Relaxed structures: Cs6OPo2

In Cs6OPo2, every Po atom was replaced by S, Se or Te. Each began in the structure of Cs6OPo2, and the atoms and the lattice relaxed within its symmetry.

Cs6OPo2 (P-3m1), relaxed in r2SCAN+D3(BJ):
{"group": "P-3m1", "cell": {"a": 8.248, "c": 6.675}, "sites": [["Cs", "6i", 0.1696, 0.3392, 0.7718], ["O", "1a", 0, 0, 0], ["Po", "2d", "1/3", "2/3", 0.2534]]}

Cs6OS2 (P-3m1), relaxed in PBEsol:
{"group": "P-3m1", "cell": {"a": 7.847, "c": 5.877}, "sites": [["Cs", "6i", 0.1772, 0.3544, 0.7615], ["O", "1a", 0, 0, 0], ["S", "2d", "1/3", "2/3", 0.2299]]}

Cs6OS2 (P-3m1), relaxed in r2SCAN+D3(BJ):
{"group": "P-3m1", "cell": {"a": 7.915, "c": 5.944}, "sites": [["Cs", "6i", 0.1767, 0.3535, 0.7601], ["O", "1a", 0, 0, 0], ["S", "2d", "1/3", "2/3", 0.2333]]}

Cs6OSe2 (P-3m1), relaxed in PBEsol:
{"group": "P-3m1", "cell": {"a": 7.891, "c": 6.121}, "sites": [["Cs", "6i", 0.1749, 0.3498, 0.764], ["O", "1a", 0, 0, 0], ["Se", "2d", "1/3", "2/3", 0.2356]]}

Cs6OSe2 (P-3m1), relaxed in r2SCAN+D3(BJ):
{"group": "P-3m1", "cell": {"a": 7.965, "c": 6.172}, "sites": [["Cs", "6i", 0.1745, 0.3491, 0.7622], ["O", "1a", 0, 0, 0], ["Se", "2d", "1/3", "2/3", 0.2388]]}

Cs6OTe2 (P-3m1), relaxed in PBEsol:
{"group": "P-3m1", "cell": {"a": 8.069, "c": 6.504}, "sites": [["Cs", "6i", 0.1716, 0.3431, 0.7714], ["O", "1a", 0, 0, 0], ["Te", "2d", "1/3", "2/3", 0.2474]]}

Cs6OTe2 (P-3m1), relaxed in r2SCAN+D3(BJ):
{"group": "P-3m1", "cell": {"a": 8.153, "c": 6.54}, "sites": [["Cs", "6i", 0.1709, 0.3419, 0.7683], ["O", "1a", 0, 0, 0], ["Te", "2d", "1/3", "2/3", 0.2493]]}

Cs6OSe2 (P-3m1), held on the lattice of Cs6OPo2, relaxed in r2SCAN:
{"group": "P-3m1", "cell": {"a": 8.325, "c": 6.737}, "sites": [["Cs", "6i", 0.1721, 0.3443, 0.7793], ["O", "1a", 0, 0, 0], ["Se", "2d", "1/3", "2/3", 0.2194]]}

Cs6OSe2 (P-3m1), held on the lattice of Cs6OPo2, relaxed in PBEsol:
{"group": "P-3m1", "cell": {"a": 8.173, "c": 6.625}, "sites": [["Cs", "6i", 0.1726, 0.3452, 0.7789], ["O", "1a", 0, 0, 0], ["Se", "2d", "1/3", "2/3", 0.2149]]}

Cs6OSe2 (P-3m1), held on the lattice of Cs6OPo2, relaxed in r2SCAN+D3(BJ):
{"group": "P-3m1", "cell": {"a": 8.245, "c": 6.671}, "sites": [["Cs", "6i", 0.1725, 0.3451, 0.7763], ["O", "1a", 0, 0, 0], ["Se", "2d", "1/3", "2/3", 0.2247]]}
